Relaxed structures from a DFT study of an adlayer of C2H5 on Al-terminated Al3Ti(110)

They can include metastable forms and reference structures, such as a clean host or a free molecule. Learned potentials proposed many of the starting structures, and made any amorphous part.

A slab (Al66C24H60Ti18), relaxed in rev-vdW-DF2 with the first 48 atoms held:
168
Lattice="10.842 0 0 -2.7105 12.9145 0 0 0 27.5" pbc="T T F"
Al 1.355 2.152 6
Al 4.066 2.152 6
Al 6.776 2.152 6
Al 9.487 2.152 6
Al -1.355 6.457 6
Al 1.355 6.457 6
Al 4.066 6.457 6
Al 6.776 6.457 6
Al -1.355 10.762 6
Al 1.355 10.762 6
Al 4.066 10.762 6
Al 6.776 10.762 6
Al 0 0 7.355
Ti 2.711 0 7.355
Al 5.421 0 7.355
Ti 8.132 0 7.355
Ti 0 4.305 7.355
Al 2.71 4.305 7.355
Ti 5.421 4.305 7.355
Al 8.132 4.305 7.355
Al 0 8.61 7.355
Ti 2.711 8.61 7.355
Al 5.421 8.61 7.355
Ti 8.131 8.61 7.355
Al 1.355 2.152 8.71
Al 4.066 2.152 8.71
Al 6.776 2.152 8.71
Al 9.487 2.152 8.71
Al -1.355 6.457 8.71
Al 1.355 6.457 8.71
Al 4.066 6.457 8.71
Al 6.776 6.457 8.71
Al -1.355 10.762 8.71
Al 1.355 10.762 8.71
Al 4.066 10.762 8.71
Al 6.776 10.762 8.71
Ti 0 0 10.066
Al 2.711 0 10.066
Ti 5.421 0 10.066
Al 8.132 0 10.066
Al 0 4.305 10.066
Ti 2.71 4.305 10.066
Al 5.421 4.305 10.066
Ti 8.132 4.305 10.066
Ti 0 8.61 10.066
Al 2.711 8.61 10.066
Ti 5.421 8.61 10.066
Al 8.131 8.61 10.066
Al 9.47 2.159 11.279
Al 4.062 6.467 11.274
Al 4.042 2.171 11.385
Al 6.8 2.232 11.437
Al 6.761 6.446 11.434
Al -1.343 10.73 11.417
Al 1.301 2.109 11.478
Al 9.486 6.412 11.476
Al 1.349 10.773 11.465
Al 4.035 10.793 11.495
Al 6.765 10.761 11.463
Al 1.364 6.404 11.557
Ti 2.683 0.028 12.736
Ti 8.098 0.041 12.676
Ti 5.386 4.292 12.739
Ti 2.728 8.61 12.694
Ti 8.084 8.614 12.717
Al 5.386 0.258 12.847
Al 2.731 4.127 12.835
Al -0.048 8.521 12.825
Al 5.403 8.601 12.802
Ti -0.007 4.194 12.863
Al 8.123 12.82 12.882
Al 8.123 4.396 12.966
Al 9.388 2.04 13.81
Al 3.841 6.413 13.785
Al 1.603 10.654 14.142
Al 6.683 6.513 14.176
Al -1.357 10.672 14.151
H 4.426 11.643 14.162
H 6.194 11.619 14.16
Al 4.02 2.178 14.289
Al 6.794 2.201 14.293
Al 1.211 1.987 14.443
Al 9.409 6.69 14.355
H 0.588 4.885 14.663
Al 1.529 7.374 14.671
C 5.303 11.379 14.834
Al 4.019 9.618 14.949
Al 6.942 9.794 14.929
C 0.8 3.905 15.198
H 2.745 12.605 15.36
H 5.166 4.942 15.539
H 1.8 4.131 15.604
H 1.048 12.44 15.594
H 4.536 6.574 15.71
C 1.996 11.885 15.729
H 0.056 0.114 15.757
C 5.483 5.977 15.785
H 1.782 0.065 15.897
H -0.983 9.024 15.947
H 0.588 9.736 15.888
C -0.487 10.011 15.925
H 7.328 0.184 15.966
H 7.85 3.695 15.979
C 0.919 0.734 16.063
C 5.344 12.28 16.056
C 7.097 2.918 16.193
H 8.17 5.58 16.246
H 7.911 7.294 16.19
H 6.332 12.747 16.174
C 4.015 1.966 16.339
H 10.071 2.786 16.26
C -0.228 3.744 16.323
H 9.853 4.527 16.266
C 8.707 6.543 16.306
H 6.164 3.464 16.375
H 3.312 1.149 16.541
H 5.01 1.533 16.518
H 0.253 6.227 16.459
C 1.149 6.843 16.552
H 3.694 7.841 16.583
H 2.528 9.096 16.72
C 3.618 8.92 16.786
H 2.866 5.507 16.896
C 7.101 9.551 16.927
H 0.794 7.764 17.043
H 8.083 9.062 17.003
H 5.128 11.738 16.98
H 6.379 8.74 17.111
H 4.41 3.942 17.215
C -0.739 10.762 17.222
C 2.233 11.653 17.219
H 2.728 3.43 17.321
H 0.237 3.782 17.319
C 5.834 6.029 17.283
H -1.782 11.059 17.304
H -0.149 11.679 17.296
H 8.454 1.672 17.396
C 3.763 3.07 17.354
H 3.3 11.571 17.432
C 7.487 2.188 17.477
H 6.556 5.244 17.543
C 2.146 6.115 17.457
C 0.815 1.082 17.55
H 6.272 6.988 17.578
H 1.757 10.753 17.624
H -0.192 1.431 17.821
H 6.742 1.434 17.778
C 9.206 6.701 17.75
H 7.358 11.568 17.844
H 1.857 12.511 17.805
H 1.52 1.862 17.862
H 4.937 5.873 17.903
H -1.14 7.668 17.919
H -0.933 5.914 18.06
H 2.725 6.806 18.08
H -0.492 10.144 18.106
C 6.988 10.563 18.085
H 1.021 0.2 18.18
H 1.624 5.434 18.151
H 7.574 2.902 18.317
C 4.01 9.116 18.255
H 3.939 2.705 18.384
H 8.348 6.653 18.443
H 5.955 10.688 18.421
H 4.991 8.685 18.49
H 4.022 10.165 18.572
H 3.28 8.611 18.912
H 7.561 10.209 18.959

A slab (Al66C24H60Ti18), relaxed in rev-vdW-DF2 with the first 48 atoms held:
168
Lattice="10.842 0 0 -2.7105 12.9145 0 0 0 27.5" pbc="T T F"
Al 1.355 2.152 6
Al 4.066 2.152 6
Al 6.776 2.152 6
Al 9.487 2.152 6
Al -1.355 6.457 6
Al 1.355 6.457 6
Al 4.066 6.457 6
Al 6.776 6.457 6
Al -1.355 10.762 6
Al 1.355 10.762 6
Al 4.066 10.762 6
Al 6.776 10.762 6
Al 0 0 7.355
Ti 2.711 0 7.355
Al 5.421 0 7.355
Ti 8.132 0 7.355
Ti 0 4.305 7.355
Al 2.71 4.305 7.355
Ti 5.421 4.305 7.355
Al 8.132 4.305 7.355
Al 0 8.61 7.355
Ti 2.711 8.61 7.355
Al 5.421 8.61 7.355
Ti 8.131 8.61 7.355
Al 1.355 2.152 8.71
Al 4.066 2.152 8.71
Al 6.776 2.152 8.71
Al 9.487 2.152 8.71
Al -1.355 6.457 8.71
Al 1.355 6.457 8.71
Al 4.066 6.457 8.71
Al 6.776 6.457 8.71
Al -1.355 10.762 8.71
Al 1.355 10.762 8.71
Al 4.066 10.762 8.71
Al 6.776 10.762 8.71
Ti 0 0 10.066
Al 2.711 0 10.066
Ti 5.421 0 10.066
Al 8.132 0 10.066
Al 0 4.305 10.066
Ti 2.71 4.305 10.066
Al 5.421 4.305 10.066
Ti 8.132 4.305 10.066
Ti 0 8.61 10.066
Al 2.711 8.61 10.066
Ti 5.421 8.61 10.066
Al 8.131 8.61 10.066
Al 9.479 2.165 11.284
Al 4.049 6.452 11.28
Al 4.03 2.189 11.4
Al 6.801 2.232 11.439
Al 6.757 6.448 11.432
Al -1.34 10.729 11.419
Al 1.316 2.129 11.495
Al 1.346 6.409 11.497
Al 9.473 6.42 11.456
Al 1.352 10.771 11.472
Al 4.039 10.785 11.494
Al 6.773 10.764 11.463
Ti 2.678 0.029 12.738
Ti 8.092 0.039 12.678
Ti 5.399 4.299 12.745
Ti 2.739 8.604 12.679
Ti 8.105 8.609 12.713
Al 5.376 0.258 12.846
Al -0.011 8.524 12.848
Al 5.427 8.622 12.798
Ti -0.001 4.22 12.873
Al 2.726 4.273 12.885
Al 8.121 12.834 12.878
Al 8.128 4.388 12.97
Al 9.383 2.04 13.812
Al 3.993 6.5 13.817
Al 6.732 6.511 14.185
Al 1.586 10.636 14.16
Al -1.347 10.664 14.151
H 4.413 11.628 14.177
H 6.174 11.58 14.159
Al 3.99 2.209 14.264
Al 6.786 2.189 14.296
Al 9.443 6.62 14.334
Al 1.452 6.768 14.331
Al 1.215 1.871 14.528
H 0.379 4.644 14.772
C 5.289 11.357 14.846
Al 6.948 9.775 14.917
Al 3.986 9.596 14.962
C 0.713 3.71 15.325
H 2.742 12.601 15.349
H 5.163 4.978 15.553
H 1.05 12.444 15.612
H 1.676 4.066 15.722
C 1.997 11.885 15.732
C 5.525 5.997 15.808
H 4.602 6.634 15.769
H 0.623 9.633 15.834
H -2.632 12.859 15.787
H -0.952 8.95 15.863
C -0.445 9.931 15.891
H -0.901 12.818 15.914
H 7.33 0.167 15.977
H 7.824 3.658 16.015
C 0.942 0.559 16.104
C 5.353 12.27 16.06
C 7.053 2.892 16.205
H 7.933 7.224 16.185
H 6.34 12.746 16.15
C 3.983 1.967 16.313
H 9.921 2.605 16.316
H 8.256 5.524 16.283
C 8.759 6.506 16.293
C 1.175 6.652 16.318
H 6.125 3.454 16.359
H 0.208 6.16 16.395
H 3.283 1.148 16.513
H 4.979 1.527 16.466
C -0.301 3.509 16.455
H 9.846 4.352 16.519
H 3.529 7.792 16.55
H 0.966 7.701 16.576
H 2.458 9.114 16.72
C 3.535 8.868 16.775
C 7.082 9.491 16.904
H 3.072 5.685 16.959
H 8.053 8.98 16.979
H 5.161 11.737 16.994
H 6.339 8.693 17.064
H 4.357 3.95 17.187
C -0.684 10.611 17.229
C 2.257 11.659 17.221
C 3.75 3.053 17.35
C 5.898 6.005 17.305
H -0.133 11.549 17.329
H 0.193 3.404 17.43
H 2.703 3.378 17.37
C 2.109 6.024 17.361
H -1.736 10.854 17.36
H 3.327 11.565 17.42
H 8.353 1.629 17.458
C 7.389 2.156 17.502
H 6.599 5.193 17.537
C 0.852 0.878 17.599
H 6.367 6.943 17.617
H 1.779 10.767 17.639
C 9.31 6.737 17.71
H 6.626 1.409 17.774
H 1.639 5.144 17.824
H -0.969 7.676 17.797
H 1.898 12.525 17.807
H -0.157 1.206 17.887
H 1.551 1.665 17.912
H 5.003 5.862 17.931
H 7.38 11.482 17.855
H -0.868 5.93 18.054
H -0.379 9.963 18.072
C 6.977 10.485 18.076
H 2.329 6.722 18.182
C 3.966 9.024 18.235
H -1.628 12.908 18.213
H 7.453 2.868 18.345
H 3.99 2.685 18.366
H 8.473 6.787 18.429
H 4.953 8.59 18.435
H 5.942 10.631 18.398
H 3.987 10.067 18.575
H 3.254 8.502 18.899
H 7.526 10.102 18.954

A slab (Al66C24H60Ti18), relaxed in rev-vdW-DF2 with the first 48 atoms held:
168
Lattice="10.842 0 0 -2.7105 12.9145 0 0 0 27.5" pbc="T T F"
Al 1.355 2.152 6
Al 4.066 2.152 6
Al 6.776 2.152 6
Al 9.487 2.152 6
Al -1.355 6.457 6
Al 1.355 6.457 6
Al 4.066 6.457 6
Al 6.776 6.457 6
Al -1.355 10.762 6
Al 1.355 10.762 6
Al 4.066 10.762 6
Al 6.776 10.762 6
Al 0 0 7.355
Ti 2.711 0 7.355
Al 5.421 0 7.355
Ti 8.132 0 7.355
Ti 0 4.305 7.355
Al 2.71 4.305 7.355
Ti 5.421 4.305 7.355
Al 8.132 4.305 7.355
Al 0 8.61 7.355
Ti 2.711 8.61 7.355
Al 5.421 8.61 7.355
Ti 8.131 8.61 7.355
Al 1.355 2.152 8.71
Al 4.066 2.152 8.71
Al 6.776 2.152 8.71
Al 9.487 2.152 8.71
Al -1.355 6.457 8.71
Al 1.355 6.457 8.71
Al 4.066 6.457 8.71
Al 6.776 6.457 8.71
Al -1.355 10.762 8.71
Al 1.355 10.762 8.71
Al 4.066 10.762 8.71
Al 6.776 10.762 8.71
Ti 0 0 10.066
Al 2.711 0 10.066
Ti 5.421 0 10.066
Al 8.132 0 10.066
Al 0 4.305 10.066
Ti 2.71 4.305 10.066
Al 5.421 4.305 10.066
Ti 8.132 4.305 10.066
Ti 0 8.61 10.066
Al 2.711 8.61 10.066
Ti 5.421 8.61 10.066
Al 8.131 8.61 10.066
Al 9.47 2.159 11.278
Al 4.063 6.467 11.274
Al 4.041 2.171 11.385
Al 6.8 2.232 11.437
Al 6.761 6.446 11.434
Al -1.343 10.73 11.417
Al 1.3 2.108 11.478
Al 9.487 6.412 11.476
Al 1.349 10.773 11.465
Al 4.035 10.793 11.495
Al 6.765 10.761 11.463
Al 1.364 6.403 11.557
Ti 2.682 0.027 12.736
Ti 8.098 0.041 12.676
Ti 5.386 4.293 12.74
Ti 2.728 8.61 12.695
Ti 8.084 8.614 12.717
Al 5.386 0.259 12.847
Al 2.73 4.126 12.835
Al -0.047 8.521 12.825
Al 5.403 8.6 12.802
Ti -0.008 4.194 12.864
Al 8.122 12.82 12.883
Al 8.122 4.396 12.966
Al 9.387 2.04 13.809
Al 3.838 6.412 13.786
Al 1.604 10.655 14.142
Al 6.684 6.513 14.175
Al -1.356 10.671 14.15
H 4.426 11.645 14.161
H 6.194 11.619 14.16
Al 4.019 2.178 14.29
Al 6.793 2.201 14.293
Al 1.21 1.988 14.445
Al 9.41 6.69 14.354
H 0.583 4.886 14.665
Al 1.53 7.374 14.674
C 5.302 11.38 14.833
Al 4.02 9.619 14.948
Al 6.944 9.796 14.928
C 0.795 3.905 15.2
H 2.744 12.606 15.361
H 5.166 4.943 15.539
H 1.794 4.132 15.609
H 1.047 12.441 15.595
H 4.538 6.576 15.709
C 1.995 11.885 15.729
H 0.057 0.117 15.762
C 5.484 5.978 15.785
H 1.783 0.068 15.9
H -0.982 9.022 15.947
H 0.59 9.736 15.89
C -0.486 10.009 15.925
H 7.327 0.185 15.966
H 7.846 3.698 15.979
C 0.92 0.737 16.067
C 5.343 12.281 16.056
C 7.095 2.919 16.193
H 8.168 5.583 16.244
H 7.913 7.298 16.188
H 6.331 12.748 16.173
C 4.014 1.967 16.34
H 10.065 2.784 16.259
C -0.235 3.742 16.323
H 9.845 4.524 16.265
C 8.708 6.545 16.305
H 6.161 3.462 16.376
H 3.311 1.15 16.542
H 5.009 1.534 16.52
H 0.255 6.226 16.462
C 1.149 6.845 16.555
H 3.693 7.842 16.583
H 2.53 9.099 16.72
C 3.619 8.921 16.786
H 2.871 5.514 16.904
C 7.102 9.553 16.926
H 0.792 7.765 17.046
H 8.084 9.064 17.003
H 5.127 11.738 16.98
H 6.38 8.743 17.112
H 4.411 3.942 17.22
C -0.741 10.762 17.221
C 2.232 11.653 17.22
H 2.727 3.434 17.321
H 0.227 3.782 17.32
C 5.835 6.031 17.283
H -1.783 11.063 17.298
H -0.148 11.677 17.297
H 8.455 1.674 17.396
C 3.761 3.071 17.356
H 3.3 11.569 17.431
C 7.487 2.189 17.477
H 6.557 5.245 17.543
C 2.147 6.121 17.463
C 0.816 1.085 17.554
H 6.273 6.99 17.577
H 1.755 10.754 17.625
C 9.205 6.702 17.749
H -0.191 1.432 17.826
H 6.743 1.433 17.778
H 7.357 11.571 17.842
H 1.859 12.512 17.806
H 1.52 1.868 17.865
H 4.938 5.875 17.902
H -1.141 7.668 17.919
H -0.936 5.915 18.059
H 2.722 6.814 18.087
H -0.5 10.144 18.107
C 6.989 10.566 18.084
H 1.026 0.205 18.183
H 1.626 5.437 18.156
H 7.573 2.903 18.317
C 4.012 9.117 18.255
H 3.935 2.704 18.385
H 8.346 6.654 18.441
H 5.957 10.69 18.422
H 4.992 8.685 18.49
H 4.026 10.166 18.571
H 3.281 8.614 18.913
H 7.565 10.213 18.957

A slab (Al66C24H60Ti18), relaxed in rev-vdW-DF2 with the first 48 atoms held:
168
Lattice="10.842 0 0 -2.7105 12.9145 0 0 0 27.5" pbc="T T F"
Al 1.355 2.152 6
Al 4.066 2.152 6
Al 6.776 2.152 6
Al 9.487 2.152 6
Al -1.355 6.457 6
Al 1.355 6.457 6
Al 4.066 6.457 6
Al 6.776 6.457 6
Al -1.355 10.762 6
Al 1.355 10.762 6
Al 4.066 10.762 6
Al 6.776 10.762 6
Al 0 0 7.355
Ti 2.711 0 7.355
Al 5.421 0 7.355
Ti 8.132 0 7.355
Ti 0 4.305 7.355
Al 2.71 4.305 7.355
Ti 5.421 4.305 7.355
Al 8.132 4.305 7.355
Al 0 8.61 7.355
Ti 2.711 8.61 7.355
Al 5.421 8.61 7.355
Ti 8.131 8.61 7.355
Al 1.355 2.152 8.71
Al 4.066 2.152 8.71
Al 6.776 2.152 8.71
Al 9.487 2.152 8.71
Al -1.355 6.457 8.71
Al 1.355 6.457 8.71
Al 4.066 6.457 8.71
Al 6.776 6.457 8.71
Al -1.355 10.762 8.71
Al 1.355 10.762 8.71
Al 4.066 10.762 8.71
Al 6.776 10.762 8.71
Ti 0 0 10.066
Al 2.711 0 10.066
Ti 5.421 0 10.066
Al 8.132 0 10.066
Al 0 4.305 10.066
Ti 2.71 4.305 10.066
Al 5.421 4.305 10.066
Ti 8.132 4.305 10.066
Ti 0 8.61 10.066
Al 2.711 8.61 10.066
Ti 5.421 8.61 10.066
Al 8.131 8.61 10.066
Al 9.476 2.129 11.273
Al 4.05 6.459 11.271
Al 4.061 2.163 11.414
Al 9.479 6.437 11.433
Al 6.75 6.47 11.407
Al -1.332 10.729 11.435
Al 1.356 10.803 11.379
Al 6.773 10.752 11.404
Al 1.322 2.124 11.519
Al 6.822 2.201 11.513
Al 1.337 6.449 11.461
Al 4.055 10.785 11.45
Ti 5.408 4.344 12.711
Ti 2.705 8.63 12.674
Ti 8.114 8.566 12.694
Ti 2.701 0.02 12.79
Al 5.417 8.629 12.819
Ti 5.393 12.885 12.836
Al 5.418 0.133 12.861
Ti 0.006 4.248 12.912
Al 2.735 4.321 12.856
Al -0.021 8.57 12.878
Al 8.109 12.798 12.917
Al 8.128 4.432 12.964
Al 9.409 2.109 13.783
Al 4.043 6.479 13.831
Al 1.341 10.758 14.014
Al 4.013 2.246 14.186
Al 6.706 6.547 14.233
Al 1.441 6.639 14.231
Al 6.777 10.608 14.16
Al -1.395 10.665 14.24
Al 9.447 6.579 14.333
Al 4.059 10.578 14.278
Al 6.785 2.248 14.408
Al 1.2 1.959 14.55
H 0.379 4.728 14.79
H 5.879 12.715 14.87
H 3.378 0.045 15.145
C 8.177 0.775 15.265
H 2.365 12.682 15.281
C 0.726 3.803 15.365
C 1.405 12.194 15.492
H 7.903 4.042 15.667
H 9.067 1.21 15.768
H 1.682 4.175 15.756
H 4.949 7.607 15.752
H -1.019 8.78 15.784
H 3.604 8.757 15.848
H 10.783 0.148 15.867
H 6.185 4.208 15.92
H 4.852 5.847 15.916
H 0.347 9.811 15.932
C 7.017 3.494 16.024
C 5.552 6.706 15.973
C -0.753 9.822 16.02
H 2.391 9.959 16.042
H -1.066 12.835 15.971
C 0.866 0.679 16.145
H 1.674 8.175 16.082
C 3.479 9.819 16.121
C 6.781 10.055 16.121
C 3.889 2.347 16.245
C 1.365 7.126 16.187
H 5.901 9.402 16.175
H 7.645 9.377 16.17
H 4.16 12.251 16.217
H 3.453 4.505 16.286
H 8.107 5.808 16.313
C 8.836 6.634 16.325
H 8.204 7.537 16.271
C 7.188 0.375 16.38
H 6.277 0.985 16.428
H 9.989 2.704 16.437
H 9.796 4.448 16.438
H 0.292 7.172 16.382
H 3.049 1.698 16.521
C -0.298 3.651 16.488
H 4.768 1.811 16.629
C 3.759 3.69 16.958
C 1.273 12.022 17.01
H 7.635 11.723 17.242
H 3.16 6.497 17.278
C 6.793 11.027 17.291
H 5.878 11.617 17.332
H 7.653 0.444 17.372
H 4.7 4.01 17.425
C 2.068 6.522 17.393
C 5.97 6.809 17.448
H 1.367 10.988 17.359
H 0.316 12.399 17.385
C 7.231 3.151 17.499
H 0.174 3.687 17.48
C -1.099 10.089 17.491
H 2.057 12.602 17.524
C 0.832 1.049 17.636
H 1.735 5.496 17.602
H 6.602 7.687 17.634
C 3.825 9.968 17.608
H 8.114 2.515 17.655
C -1.359 6.636 17.721
H -1.242 11.147 17.731
H 3.007 3.652 17.765
H 6.522 5.919 17.777
H 8.83 9.563 17.791
H 1.543 1.845 17.905
H -0.659 5.809 17.887
H -0.817 7.565 17.933
H 4.801 9.54 17.861
H -0.163 1.386 17.958
H 6.372 2.635 17.955
H 3.817 11.011 17.956
H 7.406 4.066 18.091
H 5.08 6.9 18.095
H -0.291 9.72 18.146
H 3.074 9.428 18.212
H 1.082 0.182 18.271
H 1.852 7.116 18.3
H 6.87 10.498 18.26
H 8.694 6.549 18.489

A slab (Al66C26H65Ti18), relaxed in rev-vdW-DF2 with the first 48 atoms held:
175
Lattice="10.842 0 0 -2.7105 12.9145 0 0 0 27.5" pbc="T T F"
Al 1.355 2.152 6
Al 4.066 2.152 6
Al 6.776 2.152 6
Al 9.487 2.152 6
Al -1.355 6.457 6
Al 1.355 6.457 6
Al 4.066 6.457 6
Al 6.776 6.457 6
Al -1.355 10.762 6
Al 1.355 10.762 6
Al 4.066 10.762 6
Al 6.776 10.762 6
Al 0 0 7.355
Ti 2.711 0 7.355
Al 5.421 0 7.355
Ti 8.132 0 7.355
Ti 0 4.305 7.355
Al 2.71 4.305 7.355
Ti 5.421 4.305 7.355
Al 8.132 4.305 7.355
Al 0 8.61 7.355
Ti 2.711 8.61 7.355
Al 5.421 8.61 7.355
Ti 8.131 8.61 7.355
Al 1.355 2.152 8.71
Al 4.066 2.152 8.71
Al 6.776 2.152 8.71
Al 9.487 2.152 8.71
Al -1.355 6.457 8.71
Al 1.355 6.457 8.71
Al 4.066 6.457 8.71
Al 6.776 6.457 8.71
Al -1.355 10.762 8.71
Al 1.355 10.762 8.71
Al 4.066 10.762 8.71
Al 6.776 10.762 8.71
Ti 0 0 10.066
Al 2.711 0 10.066
Ti 5.421 0 10.066
Al 8.132 0 10.066
Al 0 4.305 10.066
Ti 2.71 4.305 10.066
Al 5.421 4.305 10.066
Ti 8.132 4.305 10.066
Ti 0 8.61 10.066
Al 2.711 8.61 10.066
Ti 5.421 8.61 10.066
Al 8.131 8.61 10.066
Al 4.053 2.138 11.339
Al 6.746 6.48 11.253
Al 6.812 2.194 11.414
Al 9.528 2.167 11.363
Al 4.043 6.415 11.409
Al 9.451 6.434 11.436
Al 1.318 6.481 11.421
Al 1.369 10.717 11.41
Al 6.76 10.823 11.408
Al -1.346 10.693 11.495
Al 4.045 10.774 11.589
Al 1.375 2.153 11.666
Ti 5.394 4.273 12.692
Ti 2.719 8.537 12.726
Ti 8.067 8.557 12.709
Ti 8.154 0.107 12.827
Al 8.114 4.263 12.826
Ti -0.018 4.355 12.763
Al 5.406 8.561 12.81
Ti 0.052 12.832 12.778
Al 5.42 0.208 12.854
Al 2.717 4.477 12.91
Al -0.007 8.553 12.911
Al 8.159 12.752 12.96
Al 6.808 6.335 13.771
Al 9.521 2.277 13.927
Al 3.878 2.227 14.006
Al 1.636 10.71 14.025
H 6.103 10.417 14.103
Al 6.724 2.256 14.246
Al 9.474 6.44 14.248
Al 4.171 6.572 14.221
H 7.716 9.904 14.219
Al 1.377 6.503 14.302
C 6.67 9.484 14.256
H 4.263 11.669 14.251
Al -1.053 10.979 14.384
H 0.861 3.822 14.556
C 0.156 3.073 15.04
H 0.845 2.211 15.094
C 4.744 11.905 15.234
Al 9.127 0.089 15.39
Al 2.629 0.497 15.418
H 5.42 8.392 15.632
H -1.761 8.898 15.606
C 6.384 8.919 15.63
H 5.014 10.903 15.594
H 6.692 4.141 15.849
H 4.668 4.722 15.761
H 2.681 12.222 15.94
H 4.825 2.495 15.992
H 7.612 6.517 15.993
H 7.151 8.213 15.961
C -1.387 9.844 16.035
C 6.986 3.115 16.119
H 8.087 3.138 16.07
H 8.548 5.075 16.112
C 4.429 5.753 16.073
C 8.652 6.167 16.122
H 1.963 8.066 16.082
H 6.403 0.702 16.163
C 3.841 2.064 16.248
C 3.727 12.518 16.192
C 1.269 7.215 16.256
H 0.257 7.647 16.25
H -0.356 9.596 16.342
C -0.187 3.649 16.417
H 2.558 3.822 16.352
H -0.125 4.742 16.374
H 3.377 5.705 16.379
H 6.324 9.699 16.398
Al 2.311 10.135 16.624
H 0.822 1.287 16.716
H 9.65 3.402 16.779
H -1.989 12.491 16.823
H 4.162 1.239 16.922
C 1.418 0.405 16.993
C 3.036 3.102 17.028
H 3.997 8.317 17.046
H 7.769 10.843 17.035
H 0.509 3.313 17.195
H 6.297 5.664 17.205
H 3.935 12.236 17.234
C 9.154 0.608 17.325
H 8.221 1.19 17.311
C 5.297 6.107 17.284
C 8.641 10.22 17.272
H 5.439 7.183 17.449
C 9.094 6.599 17.523
H 4.733 9.826 17.509
H 0.295 11.522 17.538
H 9.935 1.338 17.561
H 2.251 2.641 17.627
C 6.58 2.874 17.583
C 1.559 6.58 17.62
H -1.372 7.63 17.567
C 3.804 9.247 17.597
H 3.668 3.677 17.724
H 1.268 5.522 17.675
H 5.638 3.38 17.825
H 8.255 9.331 17.797
H 6.449 1.817 17.862
H -0.955 5.947 17.91
H 2.622 6.632 17.881
H -1.597 10.777 17.997
C 1.131 10.975 17.985
H 4.851 5.705 18.213
H 8.251 6.529 18.234
H 5.72 11.625 18.216
H 7.341 3.29 18.267
H 1.014 7.102 18.425
C 1.728 0.513 18.494
H 0.671 10.124 18.526
C 6.347 12.497 18.463
H 2.109 12.86 18.543
H 2.703 0.968 18.717
H 7.333 12.109 18.748
H 0.965 1.119 19.014
C 1.884 11.874 18.981
H -0.98 12.443 18.981
C 3.565 8.924 19.085
H 2.512 8.724 19.332
H 2.843 11.447 19.303
H 8.621 0.044 19.366
H 4.142 8.036 19.396
H 3.891 9.752 19.731
H 1.295 12.063 19.894
